Relaxed surfaces of Ag2HgGeSe4 (I-42m)

Miller indices refer to the conventional cell with roughly a = 6.0 Å, c = 12.2 Å. A slab's termination, or an adsorbate's site, needn't be the most stable one. Unless it was free, the lattice is the bulk crystal's, which may come from another functional.

A (110) slab with CO added as an adsorbate (6 Ag, 1 C, 3 Ge, 3 Hg, 1 O and 12 Se atoms), relaxed in r2SCAN+rVV10 with the first 14 atoms held:
26
Lattice="7.3246 0 0 -2.5902 6.8514 0 0 0 26.8921" pbc="T T F"
Se 1.332 4.115 5.968
Ag -0.887 3.85 6.942
Se 2.642 0.961 7.684
Ge 2.324 3.386 7.89
Se 4.404 4.494 8.14
Hg 0.439 0.443 8.726
Ag 5.898 3.334 9.914
Se 1.129 3.981 9.92
Ag 0.689 6.575 9.923
Se 5.868 0.689 10.378
Se 2.18 0.612 12.196
Hg 2.393 3.43 12.196
Se 4.888 4.378 12.196
Ge 4.638 6.743 12.196
Se 5.936 0.67 14.066
Se 1.023 4.042 14.338
Ag 5.763 3.345 14.529
Ag 0.745 6.666 14.471
Hg -2.165 6.812 15.806
Ge 2.148 3.427 16.356
Se 4.41 4.29 16.569
Se 2.57 1.044 16.669
Ag 6.279 2.652 17.459
Se 0.829 4.291 18.019
C 5.799 0.839 18.325
O 5.571 0.058 19.108

A (110) slab (6 Ag, 3 Ge, 3 Hg and 12 Se atoms), relaxed in r2SCAN+rVV10 with the first 14 atoms held:
24
Lattice="7.3246 0 0 -2.5902 6.8514 0 0 0 26.8921" pbc="T T F"
Se 1.332 4.115 5.968
Ag -0.887 3.85 6.942
Se 2.642 0.961 7.684
Ge 2.324 3.386 7.89
Se 4.404 4.494 8.14
Hg 0.439 0.443 8.726
Ag 5.898 3.334 9.914
Se 1.129 3.981 9.92
Ag 0.689 6.575 9.923
Se 5.868 0.689 10.378
Se 2.18 0.612 12.196
Hg 2.393 3.43 12.196
Se 4.888 4.378 12.196
Ge 4.638 6.743 12.196
Se 5.87 0.685 14.018
Ag 5.877 3.332 14.488
Se 1.116 3.962 14.47
Ag 0.696 6.558 14.46
Hg 0.447 0.441 15.66
Se 4.388 4.497 16.262
Ge 2.317 3.373 16.501
Se 2.653 0.95 16.7
Ag -0.897 3.846 17.445
Se 1.32 4.087 18.426
